Relaxed crystal structures

WGa9 (P4/mmm), relaxed in r2SCAN:
{"group": "P4/mmm", "cell": {"a": 8.639, "c": 2.676}, "sites": [["W", "1a", 0, 0, 0], ["Ga", "1d", 0.5, 0.5, 0.5], ["Ga", "4m", 0.2661, 0, 0.5], ["Ga", "4o", 0.1905, 0.5, 0.5]]}

WGa9 (P4/nmm), relaxed in r2SCAN:
{"group": "P4/nmm", "origin": 1, "cell": {"a": 5.814, "c": 44.468}, "sites": [["W", "2c", 0, 0.5, 0.033], ["W", "2c", 0, 0.5, 0.901], ["W", "2c", 0, 0.5, 0.165], ["W", "2c", 0, 0.5, 0.7682], ["Ga", "4d", 0.25, 0.25, 0], ["Ga", "8j", 0.2502, 0.7502, 0.0658], ["Ga", "8j", 0.2495, 0.7495, 0.1317], ["Ga", "8j", 0.2521, 0.7521, 0.1976], ["Ga", "8j", 0.2265, 0.7265, 0.2614], ["Ga", "4f", 0, 0, 0.3094], ["Ga", "2c", 0, 0.5, 0.3138], ["Ga", "2c", 0, 0.5, 0.6997], ["Ga", "8j", 0.2595, 0.7595, 0.357], ["Ga", "4f", 0, 0, 0.4057], ["Ga", "2c", 0, 0.5, 0.4022], ["Ga", "2c", 0, 0.5, 0.5922], ["Ga", "8j", 0.2459, 0.7459, 0.4523], ["Ga", "2b", 0, 0, 0.5], ["Ga", "2c", 0, 0.5, 0.5016]]}

WGa9 (C2/m), relaxed in r2SCAN:
{"group": "C2/m", "cell": {"a": 8.547, "b": 8.501, "c": 42.556, "beta": 90.72}, "sites": [["W", "4i", 0.2522, 0, 0.0335], ["W", "4i", 0.7563, 0, 0.1006], ["W", "4i", 0.2604, 0, 0.1677], ["W", "4i", 0.7611, 0, 0.2353], ["Ga", "2a", 0, 0, 0], ["Ga", "2b", 0, 0.5, 0], ["Ga", "4e", 0.25, 0.25, 0], ["Ga", "4i", 0.0042, 0, 0.067], ["Ga", "4i", 0.5048, 0, 0.0667], ["Ga", "8j", 0.2545, 0.2501, 0.0669], ["Ga", "4i", 0.0084, 0, 0.1338], ["Ga", "4i", 0.5051, 0, 0.1328], ["Ga", "8j", 0.2575, 0.2495, 0.1336], ["Ga", "4i", 0.0087, 0, 0.2002], ["Ga", "4i", 0.5228, 0, 0.1974], ["Ga", "8j", 0.2665, 0.2527, 0.2002], ["Ga", "4i", 0.036, 0, 0.2643], ["Ga", "4i", 0.4896, 0, 0.2595], ["Ga", "8j", 0.2226, 0.2328, 0.2645], ["Ga", "4i", 0.7832, 0, 0.2999], ["Ga", "4i", 0.3066, 0, 0.3031], ["Ga", "4i", 0.028, 0, 0.337], ["Ga", "4i", 0.5408, 0, 0.3419], ["Ga", "8j", 0.2228, 0.2544, 0.3374], ["Ga", "4i", 0.2815, 0, 0.38], ["Ga", "4i", 0.7822, 0, 0.3824], ["Ga", "8j", 0.9693, 0.2462, 0.3757], ["Ga", "4i", 0.2102, 0, 0.4365], ["Ga", "4i", 0.7102, 0, 0.4381], ["Ga", "8j", 0.0353, 0.2504, 0.4335], ["Ga", "4i", 0.9649, 0, 0.4718], ["Ga", "4i", 0.4619, 0, 0.472], ["Ga", "8j", 0.2886, 0.2493, 0.4719]]}

WGa9 (Cm), relaxed in r2SCAN:
{"group": "Cm", "cell": {"a": 8.603, "b": 8.504, "c": 42.691, "beta": 93.03}, "sites": [["W", "2a", 0.2583, 0, 0.0333], ["W", "2a", 0.7758, 0, 0.1001], ["W", "2a", 0.2935, 0, 0.1667], ["W", "2a", 0.8093, 0, 0.233], ["W", "2a", 0.7409, 0, 0.9665], ["W", "2a", 0.2234, 0, 0.8997], ["W", "2a", 0.7058, 0, 0.8331], ["W", "2a", 0.1892, 0, 0.7673], ["Ga", "2a", -0.0004, 0, -0.0001], ["Ga", "2a", 0.4996, 0, -0.0001], ["Ga", "4b", 0.2496, 0.2501, -0.0001], ["Ga", "2a", 0.0165, 0, 0.0664], ["Ga", "2a", 0.5174, 0, 0.0664], ["Ga", "4b", 0.2671, 0.2502, 0.0665], ["Ga", "2a", 0.0356, 0, 0.1328], ["Ga", "2a", 0.5335, 0, 0.1329], ["Ga", "4b", 0.2842, 0.2498, 0.1332], ["Ga", "2a", 0.0489, 0, 0.1989], ["Ga", "2a", 0.5516, 0, 0.1998], ["Ga", "4b", 0.3036, 0.2482, 0.2003], ["Ga", "2a", 0.086, 0, 0.2629], ["Ga", "2a", 0.5754, 0, 0.2678], ["Ga", "4b", 0.2665, 0.247, 0.2661], ["Ga", "2a", 0.3421, 0, 0.3017], ["Ga", "2a", 0.8615, 0, 0.3019], ["Ga", "4b", 0.0318, 0.2471, 0.3053], ["Ga", "2a", 0.2891, 0, 0.3592], ["Ga", "2a", 0.7861, 0, 0.3575], ["Ga", "4b", 0.1148, 0.2509, 0.3612], ["Ga", "2a", 0.0469, 0, 0.3957], ["Ga", "2a", 0.5484, 0, 0.3961], ["Ga", "4b", 0.3728, 0.2515, 0.3956], ["Ga", "2a", 0.1415, 0, 0.4517], ["Ga", "2a", 0.6422, 0, 0.452], ["Ga", "4b", 0.3173, 0.2498, 0.4518], ["Ga", "2a", 0.4011, 0, 0.4876], ["Ga", "2a", 0.9016, 0, 0.4875], ["Ga", "4b", 0.0768, 0.2499, 0.4875], ["Ga", "2a", 0.3415, 0, 0.5437], ["Ga", "2a", 0.8415, 0, 0.5435], ["Ga", "4b", 0.1649, 0.2499, 0.5436], ["Ga", "2a", 0.1008, 0, 0.5796], ["Ga", "2a", 0.6013, 0, 0.5798], ["Ga", "4b", 0.4247, 0.2498, 0.5793], ["Ga", "2a", 0.1842, 0, 0.6363], ["Ga", "2a", 0.688, 0, 0.6365], ["Ga", "4b", 0.3706, 0.2499, 0.6357], ["Ga", "2a", 0.4482, 0, 0.6724], ["Ga", "2a", 0.944, 0, 0.674], ["Ga", "4b", 0.1304, 0.2497, 0.6733], ["Ga", "2a", 0.9247, 0, 0.7329], ["Ga", "2a", 0.4052, 0, 0.7293], ["Ga", "4b", 0.1845, 0.2461, 0.7317], ["Ga", "2a", 0.944, 0, 0.7997], ["Ga", "2a", 0.4509, 0, 0.7991], ["Ga", "4b", 0.1972, 0.2531, 0.7996], ["Ga", "2a", 0.9644, 0, 0.8667], ["Ga", "2a", 0.4646, 0, 0.8666], ["Ga", "4b", 0.2146, 0.2504, 0.8667], ["Ga", "2a", 0.9825, 0, 0.9334], ["Ga", "2a", 0.4819, 0, 0.9333], ["Ga", "4b", 0.2322, 0.2496, 0.9334]]}

WGa9 (Cm), relaxed in r2SCAN:
{"group": "Cm", "cell": {"a": 8.572, "b": 8.47, "c": 37.563, "beta": 93.02}, "sites": [["W", "2a", 0.25, 0, 0], ["W", "2a", 0.7676, 0, 0.0761], ["W", "2a", 0.2853, 0, 0.152], ["W", "2a", 0.8015, 0, 0.2273], ["W", "2a", 0.7323, 0, 0.9239], ["W", "2a", 0.215, 0, 0.848], ["W", "2a", 0.6959, 0, 0.7723], ["Ga", "2a", 0.0087, 0, 0.038], ["Ga", "2a", 0.5089, 0, 0.038], ["Ga", "4b", 0.2588, 0.2502, 0.038], ["Ga", "2a", 0.0267, 0, 0.1139], ["Ga", "2a", 0.5262, 0, 0.1139], ["Ga", "4b", 0.2762, 0.2497, 0.1139], ["Ga", "2a", 0.0458, 0, 0.1903], ["Ga", "2a", 0.542, 0, 0.1904], ["Ga", "4b", 0.2947, 0.2484, 0.1902], ["Ga", "2a", 0.0659, 0, 0.2656], ["Ga", "2a", 0.5724, 0, 0.2689], ["Ga", "4b", 0.2758, 0.2484, 0.2662], ["Ga", "2a", 0.3374, 0, 0.3082], ["Ga", "2a", 0.8234, 0, 0.3165], ["Ga", "4b", 0.0313, 0.2346, 0.313], ["Ga", "2a", 0.3316, 0, 0.3769], ["Ga", "4b", 0.11, 0.2475, 0.3763], ["Ga", "2a", 0.0647, 0, 0.4162], ["Ga", "2a", 0.6241, 0, 0.4147], ["Ga", "4b", 0.363, 0.2744, 0.4158], ["Ga", "2a", 0.153, 0, 0.4803], ["Ga", "2a", 0.649, 0, 0.481], ["Ga", "4b", 0.3362, 0.2479, 0.481], ["Ga", "2a", 0.9104, 0, 0.5222], ["Ga", "2a", 0.4113, 0, 0.5229], ["Ga", "4b", 0.0948, 0.2489, 0.5224], ["Ga", "2a", 0.8507, 0, 0.5862], ["Ga", "2a", 0.3506, 0, 0.5867], ["Ga", "4b", 0.1742, 0.2521, 0.5867], ["Ga", "2a", 0.1106, 0, 0.6283], ["Ga", "2a", 0.6103, 0, 0.6301], ["Ga", "4b", 0.9346, 0.2505, 0.6261], ["Ga", "2a", 0.1935, 0, 0.6936], ["Ga", "2a", 0.7106, 0, 0.6936], ["Ga", "4b", 0.8826, 0.2465, 0.6898], ["Ga", "2a", 0.9567, 0, 0.7381], ["Ga", "2a", 0.443, 0, 0.7328], ["Ga", "4b", 0.138, 0.2463, 0.7347], ["Ga", "2a", 0.9538, 0, 0.8111], ["Ga", "2a", 0.4559, 0, 0.8103], ["Ga", "4b", 0.2074, 0.2484, 0.8098], ["Ga", "2a", 0.9748, 0, 0.8866], ["Ga", "2a", 0.4729, 0, 0.8864], ["Ga", "4b", 0.2234, 0.2498, 0.8862], ["Ga", "2a", 0.9909, 0, 0.9622], ["Ga", "2a", 0.4916, 0, 0.9622], ["Ga", "4b", 0.2412, 0.2502, 0.9621]]}

WGa9 (Cmme), relaxed in r2SCAN:
{"group": "Cmme", "cell": {"a": 8.22, "b": 5.671, "c": 52.006}, "sites": [["W", "4g", 0, 0.25, 0.9598], ["W", "4g", 0, 0.25, 0.1205], ["W", "4g", 0, 0.25, 0.7991], ["Ga", "4c", 0, 0, 0], ["Ga", "8l", 0.25, 0, 0.0401], ["Ga", "8m", 0, 0, 0.0802], ["Ga", "8l", 0.25, 0, 0.1203], ["Ga", "8m", 0, 0.999, 0.1605], ["Ga", "8l", 0.25, 0, 0.1995], ["Ga", "8m", 0, 0.0113, 0.2417], ["Ga", "8n", 0.2473, 0.25, 0.2668], ["Ga", "8n", 0.2536, 0.25, 0.3155], ["Ga", "8m", 0, 0.9987, 0.3361], ["Ga", "8m", 0, 0.9987, 0.3847], ["Ga", "8n", 0.2495, 0.25, 0.406], ["Ga", "8n", 0.2495, 0.25, 0.4544], ["Ga", "8m", 0, -0.0004, 0.4758]]}

WGa9 (C2/m), relaxed in r2SCAN:
{"group": "C2/m", "cell": {"a": 8.307, "b": 8.29, "c": 45.789, "beta": 91.16}, "sites": [["W", "4i", 0.2535, 0, 0.0318], ["W", "4i", 0.7606, 0, 0.0955], ["W", "4i", 0.2676, 0, 0.1591], ["W", "4i", 0.777, 0, 0.2237], ["Ga", "2a", 0, 0, 0], ["Ga", "2b", 0, 0.5, 0], ["Ga", "4e", 0.25, 0.25, 0], ["Ga", "4i", 0.0066, 0, 0.0634], ["Ga", "4i", 0.5071, 0, 0.0635], ["Ga", "8j", 0.257, 0.2502, 0.0634], ["Ga", "4i", 0.0155, 0, 0.1267], ["Ga", "4i", 0.5149, 0, 0.1272], ["Ga", "8j", 0.2649, 0.2492, 0.1268], ["Ga", "4i", 0.0159, 0, 0.1892], ["Ga", "4i", 0.5214, 0, 0.1913], ["Ga", "8j", 0.2699, 0.2539, 0.1899], ["Ga", "4i", 0.068, 0, 0.2482], ["Ga", "4i", 0.5171, 0, 0.2541], ["Ga", "8j", 0.2763, 0.227, 0.2504], ["Ga", "4i", 0.8408, 0, 0.286], ["Ga", "8j", 0.891, 0.3384, 0.3016], ["Ga", "4i", 0.1244, 0, 0.3146], ["Ga", "8j", 0.1619, 0.3379, 0.3237], ["Ga", "4i", 0.6927, 0, 0.3735], ["Ga", "8j", 0.6899, 0.3382, 0.371], ["Ga", "4i", 0.9573, 0, 0.3987], ["Ga", "8j", 0.9562, 0.3326, 0.3977], ["Ga", "4i", 0.4733, 0, 0.4481], ["Ga", "8j", 0.4776, 0.3319, 0.4487], ["Ga", "4i", 0.7404, 0, 0.474], ["Ga", "8j", 0.7421, 0.334, 0.4751]]}

WGa9 (C2/m), relaxed in r2SCAN:
{"group": "C2/m", "cell": {"a": 8.245, "b": 8.224, "c": 44.777, "beta": 89.91}, "sites": [["W", "4i", 0.2497, 0, 0.0327], ["W", "4i", 0.7492, 0, 0.0982], ["W", "4i", 0.2486, 0, 0.1637], ["W", "4i", 0.7481, 0, 0.2302], ["Ga", "2a", 0, 0, 0], ["Ga", "2b", 0, 0.5, 0], ["Ga", "4e", 0.25, 0.25, 0], ["Ga", "4i", -0.0007, 0, 0.0653], ["Ga", "4i", 0.4996, 0, 0.0653], ["Ga", "8j", 0.2495, 0.2502, 0.0653], ["Ga", "4i", -0.0009, 0, 0.1307], ["Ga", "4i", 0.4988, 0, 0.1307], ["Ga", "8j", 0.249, 0.2491, 0.1305], ["Ga", "4i", -0.0033, 0, 0.196], ["Ga", "4i", 0.5, 0, 0.1961], ["Ga", "8j", 0.2488, 0.2544, 0.1953], ["Ga", "4i", 0.0297, 0, 0.258], ["Ga", "4i", 0.4777, 0, 0.2602], ["Ga", "8j", 0.241, 0.2238, 0.2572], ["Ga", "4i", 0.7794, 0, 0.2932], ["Ga", "8j", 0.8512, 0.3351, 0.3105], ["Ga", "4i", 0.0651, 0, 0.3204], ["Ga", "8j", 0.1278, 0.3358, 0.3391], ["Ga", "4i", 0.898, 0, 0.3741], ["Ga", "8j", 0.8485, 0.3392, 0.3734], ["Ga", "4i", 0.1416, 0, 0.4153], ["Ga", "8j", 0.1206, 0.3282, 0.4059], ["Ga", "4i", 0.8435, 0, 0.4398], ["Ga", "8j", 0.8766, 0.324, 0.4477], ["Ga", "4i", 0.1175, 0, 0.4795], ["Ga", "8j", 0.142, 0.3392, 0.4833]]}

WGa9 (Pbam), relaxed in r2SCAN:
{"group": "Pbam", "cell": {"a": 9.472, "b": 18.272, "c": 8.309}, "sites": [["W", "4g", 0.1117, 0.347, 0], ["W", "4h", 0.0938, 0.787, 0.5], ["Ga", "4e", 0, 0, 0.1696], ["Ga", "4g", 0.0997, 0.883, 0], ["Ga", "4g", 0.1338, 0.2, 0], ["Ga", "4g", 0.1576, 0.6197, 0], ["Ga", "4g", 0.2028, 0.4846, 0], ["Ga", "4h", 0.0771, 0.6341, 0.5], ["Ga", "4h", 0.1696, 0.2278, 0.5], ["Ga", "4h", 0.2497, 0.9148, 0.5], ["Ga", "8i", 0.0192, 0.7169, 0.2335], ["Ga", "8i", 0.0488, 0.4336, 0.2575], ["Ga", "8i", 0.0501, 0.13, 0.279], ["Ga", "8i", 0.2347, 0.816, 0.2438], ["Ga", "8i", 0.2426, 0.5381, 0.3356]]}
